Relaxed structures from a DFT study of the hcp Ti(0001) / C54 TiSi2(001) junction

They can include metastable forms and reference structures, such as a clean host or a free molecule. Learned potentials proposed many of the starting structures, and made any amorphous part.

The stack (Si70Ti132), relaxed in r2SCAN under constraints:
202
Lattice="12.716 0 0 -6.3781 10.9868 0 0 0 34" pbc="T T F"
Ti 11.045 0.193 6.5
Ti 6.024 0.772 6.5
Ti 1.004 1.35 6.5
Ti 8.699 1.928 6.5
Ti 3.679 2.506 6.5
Ti -1.342 3.085 6.5
Ti 6.354 3.663 6.5
Ti 1.333 4.241 6.5
Ti 9.029 4.819 6.5
Ti 4.008 5.398 6.5
Ti -1.013 5.976 6.5
Ti 6.683 6.554 6.5
Ti 1.662 7.132 6.5
Ti -3.358 7.711 6.5
Ti 4.337 8.289 6.5
Ti -0.683 8.867 6.5
Ti 7.012 9.445 6.5
Ti 1.992 10.024 6.5
Ti -3.029 10.602 6.5
Ti 12.714 -0.001 8.833
Ti 7.693 0.578 8.833
Ti 2.673 1.156 8.833
Ti 10.368 1.734 8.833
Ti 5.348 2.312 8.833
Ti 0.327 2.891 8.833
Ti 8.023 3.469 8.833
Ti 3.002 4.047 8.833
Ti -2.019 4.625 8.833
Ti 5.677 5.204 8.833
Ti 0.656 5.782 8.833
Ti 8.352 6.36 8.833
Ti 3.331 6.938 8.833
Ti -1.689 7.517 8.833
Ti 6.006 8.095 8.833
Ti 0.986 8.673 8.833
Ti -4.035 9.251 8.833
Ti 3.661 9.83 8.833
Ti -1.36 10.408 8.833
Ti 11.036 0.177 11.207
Ti 6.004 0.782 11.25
Ti 0.989 1.377 11.23
Ti 8.699 1.974 11.23
Ti 3.693 2.493 11.206
Ti -1.282 3.081 11.235
Ti 6.34 3.66 11.231
Ti 1.301 4.231 11.215
Ti 9.002 4.817 11.224
Ti 4.062 5.439 11.224
Ti -1.005 6.017 11.226
Ti 6.696 6.521 11.195
Ti 1.68 7.07 11.237
Ti -3.387 7.702 11.243
Ti 4.279 8.324 11.228
Ti -0.702 8.878 11.239
Ti 7.026 9.479 11.227
Ti 2.019 10.059 11.24
Ti -3.036 10.575 11.22
Ti 3.032 4.072 13.411
Ti -2.02 4.638 13.43
Ti 5.975 8.079 13.388
Ti 1.016 8.676 13.41
Ti 12.679 0.031 13.531
Ti 7.673 0.632 13.47
Ti 2.656 1.124 13.475
Ti 10.389 1.782 13.465
Ti 5.321 2.335 13.511
Ti 0.674 5.733 13.52
Ti 8.331 6.356 13.543
Ti 3.368 6.951 13.499
Ti -1.741 7.499 13.486
Ti -4.096 9.236 13.53
Ti 3.659 9.898 13.537
Ti -1.389 10.382 13.507
Ti 0.415 2.874 13.64
Ti 7.986 3.474 13.566
Ti 5.73 5.209 13.557
Ti 11.1 0.807 15.91
Ti 1.93 4.036 15.892
Ti -2.656 5.604 15.905
Ti 5.599 7.07 15.887
Ti -3.386 10.38 15.942
Ti 1.026 1.089 16.041
Ti 3.521 1.943 16.019
Ti 6.577 2.429 15.962
Ti -1.07 3.445 16.007
Ti 7.209 5 16.029
Ti 1.057 8.693 16.023
Ti 6.271 9.667 16.03
Ti 8.171 0.278 16.064
Ti 9.207 2.669 16.093
Ti 4.645 4.286 16.076
Ti 0 5.835 16.121
Ti 2.56 6.537 16.058
Ti 8.255 7.454 16.101
Ti -1.914 8.234 16.076
Ti 3.729 8.872 16.108
Ti -0.753 10.626 16.136
Si 12.472 0.253 18.175
Si 2.529 0.814 18.188
Si 7.93 1.82 18.199
Si 10.705 2.331 18.187
Ti 0.624 2.848 18.217
Si 3.343 3.421 18.172
Si 6.151 3.938 18.197
Ti 8.8 4.406 18.244
Si -1.214 4.948 18.19
Si 1.59 5.476 18.198
Ti 4.247 5.988 18.246
Si 6.983 6.542 18.178
Si -2.931 7.061 18.19
Ti -0.278 7.561 18.249
Si 2.457 8.085 18.213
Si 5.255 8.603 18.188
Ti -4.804 9.136 18.231
Si -2.078 9.702 18.209
Si 0.713 10.212 18.221
Ti 3.36 10.673 18.235
Ti 5.179 1.297 18.251
Si -0.224 3.975 20.347
Si 6.139 0.23 20.37
Si 8.872 0.829 20.355
Ti 11.589 1.308 20.367
Si 1.59 1.796 20.351
Si 4.315 2.418 20.354
Ti 7.044 2.883 20.376
Si 9.773 3.356 20.362
Ti 2.495 4.454 20.375
Si 5.222 4.931 20.362
Si 7.947 5.553 20.353
Ti -2.048 6.021 20.376
Si 0.681 6.497 20.366
Si 3.408 7.114 20.364
Ti 6.13 7.592 20.378
Si -3.862 8.07 20.359
Si -1.142 8.685 20.364
Ti 1.584 9.162 20.39
Si 4.314 9.63 20.361
Si -5.68 10.254 20.352
Ti -2.965 10.741 20.376
Si 4.798 0.051 22.5
Ti 7.508 0.529 22.502
Si 10.215 1.012 22.492
Si 0.253 1.621 22.494
Ti 2.958 2.099 22.498
Si 5.664 2.581 22.491
Si 8.429 3.19 22.495
Ti -1.581 3.67 22.5
Si 1.119 4.146 22.492
Si 3.882 4.761 22.499
Ti 6.589 5.239 22.501
Si 9.291 5.718 22.492
Si -0.663 6.33 22.498
Ti 2.045 6.808 22.503
Si 4.751 7.288 22.496
Si 7.512 7.901 22.497
Ti -2.501 8.377 22.503
Si 0.203 8.858 22.498
Si 2.971 9.47 22.5
Ti 5.674 9.947 22.501
Si -4.34 10.426 22.492
Si 11.145 0.031 24.638
Ti 1.142 0.522 24.638
Si 3.854 1.013 24.638
Si 6.601 1.601 24.638
Ti 9.313 2.092 24.638
Si -0.69 2.583 24.638
Si 2.056 3.17 24.638
Ti 4.769 3.661 24.638
Si 7.482 4.152 24.638
Si -2.488 4.74 24.638
Ti 0.225 5.231 24.638
Si 2.937 5.722 24.638
Si 5.684 6.31 24.638
Ti 8.396 6.8 24.638
Si -1.607 7.291 24.638
Si 1.139 7.879 24.638
Ti 3.852 8.37 24.638
Si 6.565 8.861 24.638
Si -3.405 9.449 24.638
Ti -0.692 9.939 24.638
Si 2.021 10.43 24.638
Si 12.485 0.228 26.765
Si 2.515 0.816 26.765
Ti 5.227 1.307 26.765
Si 7.94 1.798 26.765
Si 10.686 2.386 26.765
Ti 0.683 2.877 26.765
Si 3.396 3.367 26.765
Si 6.142 3.955 26.765
Ti 8.855 4.446 26.765
Si -1.148 4.937 26.765
Si 1.598 5.525 26.765
Ti 4.311 6.016 26.765
Si 7.023 6.506 26.765
Si -2.946 7.094 26.765
Ti -0.234 7.585 26.765
Si 2.479 8.076 26.765
Si 5.225 8.664 26.765
Ti -4.778 9.155 26.765
Si -2.065 9.646 26.765
Si 0.681 10.233 26.765
Ti 3.394 10.724 26.765

The stack (Si70Ti131), relaxed in r2SCAN under constraints:
201
Lattice="12.716 0 0 -6.3781 10.9868 0 0 0 34" pbc="T T F"
Ti 11.045 0.193 6.5
Ti 6.024 0.772 6.5
Ti 1.004 1.35 6.5
Ti 8.699 1.928 6.5
Ti 3.679 2.506 6.5
Ti -1.342 3.085 6.5
Ti 6.354 3.663 6.5
Ti 1.333 4.241 6.5
Ti 9.029 4.819 6.5
Ti 4.008 5.398 6.5
Ti -1.013 5.976 6.5
Ti 6.683 6.554 6.5
Ti 1.662 7.132 6.5
Ti -3.358 7.711 6.5
Ti 4.337 8.289 6.5
Ti -0.683 8.867 6.5
Ti 7.012 9.445 6.5
Ti 1.992 10.024 6.5
Ti -3.029 10.602 6.5
Ti 12.714 -0.001 8.833
Ti 7.693 0.578 8.833
Ti 2.673 1.156 8.833
Ti 10.368 1.734 8.833
Ti 5.348 2.312 8.833
Ti 0.327 2.891 8.833
Ti 8.023 3.469 8.833
Ti 3.002 4.047 8.833
Ti -2.019 4.625 8.833
Ti 5.677 5.204 8.833
Ti 0.656 5.782 8.833
Ti 8.352 6.36 8.833
Ti 3.331 6.938 8.833
Ti -1.689 7.517 8.833
Ti 6.006 8.095 8.833
Ti 0.986 8.673 8.833
Ti -4.035 9.251 8.833
Ti 3.661 9.83 8.833
Ti -1.36 10.408 8.833
Ti 11.032 0.172 11.235
Ti 5.998 0.791 11.22
Ti 0.979 1.383 11.213
Ti 8.755 1.934 11.201
Ti 3.71 2.533 11.209
Ti -1.324 3.038 11.217
Ti 6.343 3.615 11.19
Ti 1.307 4.236 11.201
Ti 9.009 4.836 11.197
Ti 3.991 5.435 11.194
Ti -1.018 5.986 11.197
Ti 6.725 6.552 11.206
Ti 1.681 7.147 11.216
Ti -3.374 7.705 11.247
Ti 4.356 8.295 11.213
Ti -0.68 8.853 11.238
Ti 7.05 9.499 11.22
Ti 2.002 10.002 11.202
Ti -3.015 10.574 11.195
Ti 7.659 0.602 13.434
Ti 2.672 1.188 13.406
Ti 8.029 3.43 13.443
Ti -2.004 4.538 13.414
Ti 5.699 5.191 13.447
Ti 2.988 4.132 13.462
Ti 0.641 5.875 13.47
Ti 3.392 6.97 13.506
Ti 6.099 8.093 13.492
Ti 0.921 8.7 13.521
Ti -1.348 10.398 13.506
Ti -0.022 0.096 13.643
Ti 10.343 1.682 13.628
Ti 5.306 2.319 13.622
Ti 0.389 2.998 13.617
Ti 8.414 6.274 13.58
Ti -1.694 7.462 13.558
Ti -3.942 9.243 13.578
Ti 3.655 9.795 13.599
Ti 6.526 3.731 15.8
Ti 1.517 4.845 15.806
Ti 6.778 6.457 15.845
Ti 7.111 9.53 15.782
Ti 1.721 10.099 15.83
Ti 3.243 0.212 15.857
Ti 5.88 0.662 15.934
Ti 1.106 1.549 15.91
Ti 8.392 1.752 15.936
Ti 3.467 2.911 15.893
Ti 9.131 4.287 15.943
Ti 4.75 8.355 15.897
Ti 11.026 0.093 16
Ti -1.223 2.753 15.958
Ti -1.382 5.382 15.955
Ti 4.39 5.384 15.977
Ti 0.068 7.318 15.995
Ti -3.549 7.534 16.039
Ti 2.448 7.571 16.012
Ti -1.658 9.22 16.136
Si 7.143 7.843 17.972
Si 2.934 9.325 17.977
Si 7.299 0.542 18.067
Si -0.216 1.3 18.067
Si 2.6 1.882 18.07
Ti 5.267 2.479 18.098
Si 7.993 3.169 18.076
Si -2.028 3.898 18.109
Ti 0.64 3.909 18.145
Si 3.292 4.494 18.077
Si 6.202 5.143 18.057
Si 1.608 6.485 18.116
Si 5.449 9.765 18.099
Si -1.835 10.883 18.131
Ti 9.875 1.051 18.237
Ti 8.87 5.764 18.231
Si -1.088 6.407 18.223
Ti 4.349 7.086 18.25
Ti 0.068 8.895 18.222
Ti -4.58 10.339 18.19
Si -2.705 8.314 18.316
Ti -1.031 2.56 20.239
Si 4.434 3.598 20.241
Ti 1.754 10.38 20.233
Si 0.818 0.469 20.271
Ti 3.552 0.931 20.288
Si 6.274 1.465 20.257
Si 8.965 2.114 20.298
Si 1.713 2.971 20.256
Ti 7.15 4.137 20.292
Si 9.853 4.645 20.318
Si -0.118 5.186 20.259
Ti 2.61 5.622 20.31
Si 5.344 6.121 20.32
Si 8.072 6.792 20.346
Si 0.852 7.709 20.315
Si 3.542 8.304 20.302
Ti 6.283 8.799 20.299
Si -3.72 9.29 20.323
Si -0.976 9.9 20.322
Si 4.452 10.83 20.289
Ti -1.892 7.259 20.428
Ti 12.178 0.167 22.43
Si 2.161 0.657 22.418
Si 4.935 1.264 22.414
Ti 7.63 1.755 22.428
Si 10.343 2.219 22.408
Si 0.369 2.834 22.399
Ti 3.078 3.305 22.412
Si 5.778 3.784 22.412
Si 8.535 4.394 22.438
Ti -1.459 4.897 22.433
Si 1.235 5.354 22.423
Si 4 5.967 22.43
Ti 6.704 6.445 22.446
Si 4.88 8.499 22.423
Si -5.085 9.111 22.441
Ti -2.356 9.594 22.444
Si 0.373 10.089 22.412
Si 3.099 10.699 22.41
Si -3.311 6.939 22.459
Si -0.487 7.56 22.456
Ti 2.19 8.024 22.453
Ti 5.819 0.174 24.57
Si 8.532 0.664 24.57
Si 11.278 1.252 24.57
Ti 1.275 1.743 24.57
Si 3.988 2.234 24.57
Si 6.734 2.822 24.57
Ti 9.447 3.313 24.57
Si -0.556 3.804 24.57
Si 2.19 4.391 24.57
Ti 4.903 4.882 24.57
Si 7.615 5.373 24.57
Si -2.354 5.961 24.57
Ti 0.358 6.452 24.57
Si 3.071 6.943 24.57
Si 5.817 7.53 24.57
Ti -4.186 8.021 24.57
Si -1.473 8.512 24.57
Si 1.273 9.1 24.57
Ti 3.986 9.591 24.57
Si 6.698 10.082 24.57
Si -3.271 10.67 24.57
Si 7.193 0.468 26.697
Ti 9.905 0.958 26.697
Si -0.098 1.449 26.697
Si 2.648 2.037 26.697
Ti 5.361 2.528 26.697
Si 8.074 3.019 26.697
Si -1.896 3.607 26.697
Ti 0.817 4.097 26.697
Si 3.529 4.588 26.697
Si 6.276 5.176 26.697
Ti 8.988 5.667 26.697
Si -1.015 6.158 26.697
Si 1.731 6.746 26.697
Ti 4.444 7.237 26.697
Si 7.157 7.727 26.697
Si -2.813 8.315 26.697
Ti -0.1 8.806 26.697
Si 2.613 9.297 26.697
Si 5.359 9.885 26.697
Ti -4.644 10.376 26.697
Si -1.932 10.866 26.697

The stack (Si70Ti129), relaxed in r2SCAN under constraints:
199
Lattice="12.716 0 0 -6.3781 10.9868 0 0 0 34" pbc="T T F"
Ti 11.045 0.193 6.5
Ti 6.024 0.772 6.5
Ti 1.004 1.35 6.5
Ti 8.699 1.928 6.5
Ti 3.679 2.506 6.5
Ti -1.342 3.085 6.5
Ti 6.354 3.663 6.5
Ti 1.333 4.241 6.5
Ti 9.029 4.819 6.5
Ti 4.008 5.398 6.5
Ti -1.013 5.976 6.5
Ti 6.683 6.554 6.5
Ti 1.662 7.132 6.5
Ti -3.358 7.711 6.5
Ti 4.337 8.289 6.5
Ti -0.683 8.867 6.5
Ti 7.012 9.445 6.5
Ti 1.992 10.024 6.5
Ti -3.029 10.602 6.5
Ti 12.714 -0.001 8.833
Ti 7.693 0.578 8.833
Ti 2.673 1.156 8.833
Ti 10.368 1.734 8.833
Ti 5.348 2.312 8.833
Ti 0.327 2.891 8.833
Ti 8.023 3.469 8.833
Ti 3.002 4.047 8.833
Ti -2.019 4.625 8.833
Ti 5.677 5.204 8.833
Ti 0.656 5.782 8.833
Ti 8.352 6.36 8.833
Ti 3.331 6.938 8.833
Ti -1.689 7.517 8.833
Ti 6.006 8.095 8.833
Ti 0.986 8.673 8.833
Ti -4.035 9.251 8.833
Ti 3.661 9.83 8.833
Ti -1.36 10.408 8.833
Ti 2.016 10.01 11.145
Ti 11.079 0.214 11.188
Ti 5.995 0.746 11.241
Ti 0.995 1.342 11.218
Ti 8.682 1.919 11.194
Ti 3.694 2.514 11.212
Ti -1.358 3.121 11.184
Ti 6.318 3.637 11.187
Ti 1.297 4.222 11.189
Ti 9.017 4.838 11.179
Ti 3.998 5.425 11.191
Ti -1.013 6.004 11.2
Ti 6.701 6.527 11.225
Ti 1.67 7.104 11.214
Ti -3.351 7.687 11.183
Ti 4.323 8.277 11.173
Ti 7.01 9.466 11.194
Ti -2.981 10.599 11.229
Ti -0.678 8.921 11.254
Ti 7.673 0.451 13.434
Ti 6.012 8.089 13.444
Ti -3.984 9.242 13.446
Ti 3.689 9.891 13.419
Ti 2.626 1.114 13.527
Ti 10.297 1.8 13.491
Ti 7.925 3.574 13.477
Ti 2.91 4.077 13.486
Ti -2.113 4.742 13.539
Ti 5.6 5.102 13.528
Ti 1.116 8.658 13.54
Ti 5.428 2.239 13.575
Ti 0.238 2.848 13.59
Ti 0.605 5.718 13.558
Ti 8.37 6.448 13.566
Ti 3.409 6.92 13.563
Ti -1.594 7.601 13.567
Ti 6.341 10.941 13.585
Ti -1.307 10.475 13.746
Ti 8.217 2 15.568
Ti 3.655 2.372 15.713
Si 6.047 3.647 15.737
Ti 4.493 8.624 15.736
Ti 10.977 0.531 15.809
Ti -1.592 3.249 15.761
Ti 6.38 6.526 15.843
Ti 1.687 6.898 15.821
Ti -3.187 7.734 15.8
Ti 7.189 9.198 15.825
Ti 2.274 10.101 15.836
Ti 0.937 1.365 15.9
Ti 1.362 4.09 15.854
Ti 8.645 4.728 15.887
Ti 3.941 5.262 15.893
Ti -1.056 5.968 15.895
Ti -0.302 8.843 15.934
Ti -3.124 10.479 15.891
Ti 6.032 0.996 17.067
Si -1.07 1.923 17.941
Si 7.149 3.518 17.911
Si 5.973 8.312 17.947
Si 4.092 10.296 17.948
Si 3.446 0.79 18.035
Ti 8.958 1.525 18.008
Si 1.673 2.654 18.03
Si 9.873 4.213 17.996
Si 2.402 5.244 17.972
Si 0.4 7.36 17.999
Ti 3.207 7.796 18.05
Si -4 9.003 17.968
Ti 4.362 3.34 18.073
Ti -0.19 4.716 18.149
Si 5.227 5.837 18.064
Ti 7.905 6.277 18.088
Si -2.119 6.781 18.064
Si 1.192 10.002 18.059
Ti -5.83 10.877 18.109
Ti -1.417 9.452 18.179
Si 5.189 1.998 20.034
Si 7.912 2.587 20.115
Ti 10.637 3.084 20.137
Si 4.221 6.76 20.144
Si 6.945 7.367 20.15
Si 2.335 8.957 20.138
Ti 6.922 0.013 20.219
Si 9.677 0.431 20.163
Si -0.292 1.044 20.179
Ti 2.418 1.587 20.236
Si 0.615 3.566 20.206
Si 3.323 4.229 20.195
Ti 6.094 4.683 20.151
Si 8.806 5.155 20.185
Si -1.237 5.756 20.212
Ti 1.476 6.289 20.158
Ti -3.057 7.863 20.17
Si -0.341 8.366 20.201
Ti 5.104 9.382 20.168
Si -4.862 9.903 20.199
Si -2.161 10.569 20.242
Si 8.347 0.297 22.299
Ti 11.044 0.766 22.31
Si 1.035 1.252 22.325
Si 3.846 1.878 22.29
Ti 6.518 2.347 22.281
Si 9.217 2.829 22.276
Si -0.755 3.439 22.303
Ti 1.969 3.906 22.325
Si 4.691 4.401 22.29
Si 7.441 5.004 22.293
Ti -2.581 5.481 22.326
Si 0.125 5.961 22.31
Si 2.874 6.567 22.294
Ti 5.586 7.057 22.297
Si 8.293 7.523 22.301
Si -1.673 8.136 22.309
Ti 1.036 8.621 22.321
Si 3.728 9.093 22.294
Si 6.494 9.703 22.302
Ti -3.514 10.197 22.337
Si -0.799 10.668 22.327
Si 1.979 0.282 24.447
Ti 4.692 0.773 24.447
Si 7.405 1.264 24.447
Si 10.151 1.851 24.447
Ti 0.148 2.342 24.447
Si 2.86 2.833 24.447
Si 5.607 3.421 24.447
Ti 8.319 3.912 24.447
Si -1.684 4.403 24.447
Si 1.062 4.99 24.447
Ti 3.775 5.481 24.447
Si 6.488 5.972 24.447
Si -3.482 6.56 24.447
Ti -0.769 7.051 24.447
Si 1.943 7.542 24.447
Si 4.69 8.13 24.447
Ti 7.402 8.62 24.447
Si -2.601 9.111 24.447
Si 0.145 9.699 24.447
Ti 2.858 10.19 24.447
Si 5.571 10.681 24.447
Si 3.319 0.479 26.574
Si 6.065 1.067 26.574
Ti 8.778 1.557 26.574
Si 11.491 2.048 26.574
Si 1.521 2.636 26.574
Ti 4.234 3.127 26.574
Si 6.946 3.618 26.574
Si 9.692 4.206 26.574
Ti -0.311 4.697 26.574
Si 2.402 5.187 26.574
Si 5.148 5.775 26.574
Ti 7.861 6.266 26.574
Si -2.142 6.757 26.574
Si 0.604 7.345 26.574
Ti 3.317 7.836 26.574
Si 6.029 8.326 26.574
Si -3.94 8.914 26.574
Ti -1.228 9.405 26.574
Si 1.485 9.896 26.574
Si 4.231 10.484 26.574
Ti -5.772 10.975 26.574

The stack (Si70Ti132, net moment 21 μB), relaxed in r2SCAN under constraints:
202
Lattice="12.716 0 0 -6.3781 10.9868 0 0 0 34" pbc="T T F"
Ti 11.045 0.193 6.5
Ti 6.024 0.772 6.5
Ti 1.004 1.35 6.5
Ti 8.699 1.928 6.5
Ti 3.679 2.506 6.5
Ti -1.342 3.085 6.5
Ti 6.354 3.663 6.5
Ti 1.333 4.241 6.5
Ti 9.029 4.819 6.5
Ti 4.008 5.398 6.5
Ti -1.013 5.976 6.5
Ti 6.683 6.554 6.5
Ti 1.662 7.132 6.5
Ti -3.358 7.711 6.5
Ti 4.337 8.289 6.5
Ti -0.683 8.867 6.5
Ti 7.012 9.445 6.5
Ti 1.992 10.024 6.5
Ti -3.029 10.602 6.5
Ti 12.714 -0.001 8.833
Ti 7.693 0.578 8.833
Ti 2.673 1.156 8.833
Ti 10.368 1.734 8.833
Ti 5.348 2.312 8.833
Ti 0.327 2.891 8.833
Ti 8.023 3.469 8.833
Ti 3.002 4.047 8.833
Ti -2.019 4.625 8.833
Ti 5.677 5.204 8.833
Ti 0.656 5.782 8.833
Ti 8.352 6.36 8.833
Ti 3.331 6.938 8.833
Ti -1.689 7.517 8.833
Ti 6.006 8.095 8.833
Ti 0.986 8.673 8.833
Ti -4.035 9.251 8.833
Ti 3.661 9.83 8.833
Ti -1.36 10.408 8.833
Ti 11.034 0.177 11.223
Ti 0.986 1.374 11.246
Ti 8.699 1.971 11.245
Ti 3.689 2.494 11.218
Ti 1.302 4.231 11.237
Ti 9.001 4.818 11.247
Ti 4.057 5.431 11.242
Ti -1.006 6.011 11.247
Ti 6.691 6.525 11.216
Ti 4.283 8.327 11.25
Ti 7.021 9.479 11.242
Ti -3.032 10.576 11.239
Ti 6.002 0.779 11.271
Ti -1.284 3.082 11.252
Ti 6.346 3.661 11.252
Ti 1.67 7.074 11.259
Ti -3.39 7.708 11.264
Ti -0.698 8.884 11.259
Ti 2.023 10.054 11.261
Ti 3.041 4.072 13.441
Ti 5.977 8.088 13.426
Ti 1.012 8.682 13.435
Ti 12.677 0.033 13.55
Ti 7.675 0.629 13.49
Ti 2.654 1.122 13.493
Ti 10.384 1.783 13.492
Ti 5.308 2.33 13.55
Ti -2.015 4.629 13.467
Ti 0.674 5.735 13.542
Ti 3.357 6.954 13.509
Ti -1.739 7.509 13.497
Ti -1.388 10.383 13.533
Ti 7.992 3.473 13.588
Ti 5.732 5.204 13.574
Ti 8.325 6.354 13.56
Ti -4.102 9.237 13.555
Ti 3.656 9.907 13.572
Ti 0.417 2.869 13.654
Ti 11.132 0.796 15.928
Ti 1.961 4.009 15.913
Ti -2.621 5.586 15.932
Ti 5.649 7.059 15.921
Ti 3.555 1.92 16.041
Ti 6.599 2.399 15.974
Ti -1.036 3.429 16.035
Ti 1.109 8.668 16.048
Ti 6.308 9.653 16.05
Ti -3.347 10.358 15.957
Ti 8.209 0.257 16.082
Ti 1.06 1.073 16.063
Ti 9.236 2.654 16.113
Ti 4.677 4.264 16.098
Ti 7.241 4.981 16.05
Ti 0.039 5.819 16.147
Ti 2.612 6.509 16.076
Ti 8.298 7.437 16.122
Ti -1.868 8.21 16.095
Ti 3.773 8.852 16.127
Ti -0.71 10.598 16.16
Si 12.508 0.234 18.196
Si 2.565 0.791 18.209
Si 7.964 1.799 18.218
Si 10.738 2.311 18.209
Ti 0.66 2.827 18.242
Si 3.379 3.4 18.195
Si 6.188 3.915 18.216
Si -1.175 4.929 18.215
Si 1.629 5.456 18.219
Si 7.027 6.52 18.203
Si -2.891 7.044 18.213
Si 2.5 8.062 18.234
Si 5.292 8.587 18.212
Si -2.042 9.68 18.229
Si 0.751 10.192 18.244
Ti 5.213 1.274 18.275
Ti 8.837 4.385 18.268
Ti 4.289 5.966 18.269
Ti -0.238 7.542 18.271
Ti -4.768 9.115 18.252
Ti 3.395 10.651 18.257
Si 6.176 0.208 20.393
Si 8.907 0.808 20.376
Ti 11.626 1.286 20.388
Si 1.627 1.775 20.373
Si 4.351 2.397 20.376
Ti 7.08 2.86 20.396
Si 9.81 3.335 20.384
Si -0.187 3.954 20.37
Ti 2.532 4.433 20.397
Si 5.261 4.909 20.384
Si 7.985 5.53 20.377
Ti -2.012 6 20.398
Si 0.718 6.475 20.388
Si 3.446 7.091 20.386
Ti 6.167 7.571 20.4
Si -3.826 8.049 20.381
Si -1.105 8.664 20.386
Ti 1.621 9.14 20.411
Si 4.35 9.609 20.383
Si -5.644 10.233 20.374
Ti -2.928 10.719 20.397
Si 4.834 0.03 22.522
Ti 7.545 0.508 22.524
Si 10.251 0.99 22.513
Si 0.29 1.599 22.516
Ti 2.995 2.077 22.52
Si 5.701 2.559 22.513
Si 8.465 3.168 22.517
Ti -1.545 3.648 22.523
Si 1.156 4.124 22.514
Si 3.919 4.739 22.52
Ti 6.626 5.218 22.523
Si 9.328 5.696 22.515
Si -0.626 6.308 22.52
Ti 2.082 6.786 22.526
Si 4.788 7.267 22.519
Si 7.549 7.879 22.52
Ti -2.464 8.355 22.525
Si 0.239 8.836 22.52
Si 3.007 9.448 22.522
Ti 5.711 9.925 22.522
Si -4.303 10.405 22.514
Si 11.182 0.01 24.66
Ti 1.178 0.5 24.66
Si 3.891 0.991 24.66
Si 6.637 1.579 24.66
Ti 9.35 2.07 24.66
Si -0.653 2.561 24.66
Si 2.093 3.149 24.66
Ti 4.806 3.64 24.66
Si 7.519 4.13 24.66
Si -2.451 4.718 24.66
Ti 0.262 5.209 24.66
Si 2.974 5.7 24.66
Si 5.72 6.288 24.66
Ti 8.433 6.779 24.66
Si -1.57 7.269 24.66
Si 1.176 7.857 24.66
Ti 3.889 8.348 24.66
Si 6.602 8.839 24.66
Si -3.368 9.427 24.66
Ti -0.655 9.918 24.66
Si 2.057 10.408 24.66
Si 12.521 0.206 26.787
Si 2.552 0.794 26.787
Ti 5.264 1.285 26.787
Si 7.977 1.776 26.787
Si 10.723 2.364 26.787
Ti 0.72 2.855 26.787
Si 3.433 3.346 26.787
Si 6.179 3.933 26.787
Ti 8.892 4.424 26.787
Si -1.112 4.915 26.787
Si 1.635 5.503 26.787
Ti 4.347 5.994 26.787
Si 7.06 6.485 26.787
Si -2.91 7.073 26.787
Ti -0.197 7.563 26.787
Si 2.516 8.054 26.787
Si 5.262 8.642 26.787
Ti -4.741 9.133 26.787
Si -2.029 9.624 26.787
Si 0.718 10.212 26.787
Ti 3.43 10.702 26.787
